Relaxed structures: In0.6875Ga0.3125As0.5625Sb0.4375/Al0.1875Ga0.8125Sb on In0.6875Ga0.3125As(001)

Each layer is strained to the substrate's lattice, and an alloy is one quasirandom cell.

Bulk In0.6875Ga0.3125As0.5625Sb0.4375, strained in its (001) plane (9 As, 5 Ga, 11 In and 7 Sb atoms), relaxed in r2SCAN+rVV10:
32
Lattice="8.4146 0 0 0 8.4146 0 0 0 12.6767" pbc="T T T"
In 8.281 4.184 0.697
In 8.362 0.012 0.807
In 4.365 4.192 0.92
In 4.227 0.004 1.023
As 2.04 0.042 2.409
Sb 2.052 4.166 2.424
As 6.398 4.295 2.547
As 6.353 8.342 2.515
Ga 6.385 6.342 3.944
In 6.318 2.093 4.01
In 2.016 6.424 4.033
In 2.119 1.991 4.135
As 8.269 6.456 5.511
As 8.38 1.981 5.588
Sb 4.332 6.332 5.601
As 4.261 2.067 5.67
In 8.381 4.231 6.91
Ga 8.282 0.011 7.031
Ga 4.262 4.108 7.057
Ga 4.346 0.085 7.15
Sb 2.064 0.002 8.496
As 6.362 0.105 8.594
Sb 2.152 4.199 8.573
Sb 6.289 4.107 8.694
Ga 6.398 1.977 10.211
In 6.368 6.439 10.19
In 2.011 2.078 10.332
In 2.017 6.331 10.304
Sb 4.345 2.047 11.844
As 8.265 2.056 11.81
As 8.361 6.342 11.881
Sb 4.231 6.351 11.917

Bulk Al0.1875Ga0.8125Sb, strained in its (001) plane (Al0.1875Ga0.8125Sb), relaxed in r2SCAN+rVV10:
{"group": "Pmm2", "cell": {"a": 8.415, "b": 8.415, "c": 12.553}, "sites": [["Al", "1a", 0, 0, 0.5621], ["Al", "1b", 0, 0.5, 0.0625], ["Al", "1b", 0, 0.5, 0.5622], ["Ga", "1a", 0, 0, 0.0622], ["Ga", "1c", 0.5, 0, 0.0625], ["Ga", "1c", 0.5, 0, 0.5627], ["Ga", "1d", 0.5, 0.5, 0.0628], ["Ga", "1d", 0.5, 0.5, 0.5628], ["Ga", "4i", 0.2511, 0.2496, 0.8129], ["Ga", "4i", 0.2511, 0.2496, 0.3121], ["Sb", "2e", 0.2503, 0, 0.1871], ["Sb", "2e", 0.2512, 0, 0.6881], ["Sb", "2f", 0.251, 0.5, 0.6884], ["Sb", "2f", 0.2512, 0.5, 0.188], ["Sb", "2g", 0, 0.249, 0.9367], ["Sb", "2g", 0, 0.25, 0.4357], ["Sb", "2h", 0.5, 0.2497, 0.4378], ["Sb", "2h", 0.5, 0.25, 0.9382]]}

A superlattice of the two layers (4 Al, 15 As, 26 Ga, 18 In and 33 Sb atoms), relaxed in r2SCAN:
96
Lattice="8.4146 0 0 0 8.4146 0 0 0 37.8457" pbc="T T T"
In 8.316 4.211 0.819
In 8.398 0.004 0.891
In 4.325 4.25 0.853
In 4.228 8.387 0.857
As 2.122 0.022 2.4
Sb 2.101 4.203 2.482
As 6.336 4.31 2.532
As 6.297 8.34 2.47
Ga 6.359 6.357 3.933
In 6.286 2.091 3.982
In 2.151 1.981 4.124
In 2.045 6.452 4.078
As 8.377 1.983 5.541
As 8.26 6.465 5.494
Sb 4.349 6.339 5.639
As 4.267 2.066 5.687
In 8.377 4.229 6.892
Ga 8.283 0.024 7.01
Ga 4.265 4.106 7.073
Ga 4.351 0.092 7.169
Sb 2.059 0.008 8.493
As 6.373 0.111 8.588
Sb 2.145 4.2 8.575
Sb 6.296 4.107 8.702
Ga 6.399 1.968 10.209
In 6.36 6.451 10.187
In 2.018 2.077 10.338
In 2.022 6.337 10.308
As 8.262 2.043 11.8
Sb 4.354 2.019 11.855
Sb 4.234 6.379 11.935
As 8.355 6.352 11.872
In 8.27 4.18 13.335
In 8.361 0.012 13.487
In 4.404 4.188 13.569
In 4.234 0.009 13.769
Sb 2.06 4.143 15.011
As 2.01 0.051 15.122
As 6.418 4.281 15.218
As 6.391 8.334 15.248
In 1.974 6.359 16.646
In 6.351 2.108 16.727
Ga 6.416 6.302 16.652
In 2.066 2.047 16.806
Sb 4.284 6.313 18.195
As 8.308 6.307 18.245
As 4.228 2.082 18.3
As 8.391 2.1 18.373
Al 8.375 8.385 19.634
Ga 4.241 0.064 19.713
Ga 4.218 4.124 19.679
Ga 8.387 4.232 19.661
Sb 2.096 4.21 21.216
Sb 2.09 8.405 21.21
Sb 6.322 0.01 21.284
Sb 6.304 4.192 21.259
Ga 2.087 2.097 22.776
Ga 6.322 2.106 22.839
Ga 2.12 6.311 22.786
Ga 6.29 6.304 22.81
Sb 0.003 6.306 24.343
Sb 0.014 2.102 24.381
Sb 4.189 2.101 24.363
Sb 4.199 6.306 24.383
Ga 4.198 0.002 25.943
Al 0.002 4.215 25.944
Ga 4.198 4.198 25.94
Al 0.001 8.401 25.943
Sb 2.112 4.209 27.519
Sb 6.296 4.208 27.514
Sb 2.108 8.41 27.526
Sb 6.299 8.411 27.518
Ga 2.113 2.108 29.079
Ga 6.298 2.105 29.081
Ga 2.115 6.304 29.088
Ga 6.295 6.308 29.09
Sb 0.002 2.109 30.629
Sb 0.003 6.301 30.64
Sb 4.203 2.106 30.657
Sb 4.2 6.308 30.667
Al 0.016 0.004 32.211
Ga 4.188 0.003 32.222
Ga 0.002 4.198 32.21
Ga 4.206 4.204 32.231
Sb 2.108 0.015 33.819
Sb 6.305 0.004 33.756
Sb 2.098 4.196 33.793
Sb 6.317 4.208 33.782
Ga 6.303 2.09 35.33
Ga 6.321 6.33 35.326
Ga 2.116 2.118 35.405
Ga 2.098 6.301 35.355
Sb 4.247 2.112 36.937
Sb 8.381 2.087 36.906
Sb 4.223 6.315 36.872
Sb 8.404 6.334 36.901
